Relaxed crystal structures

Ni12Ga3Sn (Im-3m), relaxed in r2SCAN:
{"group": "Im-3m", "cell": {"a": 7.159}, "sites": [["Sn", "2a", 0, 0, 0], ["Ga", "6b", 0, 0.5, 0.5], ["Ni", "24h", 0, 0.2542, 0.2542]]}
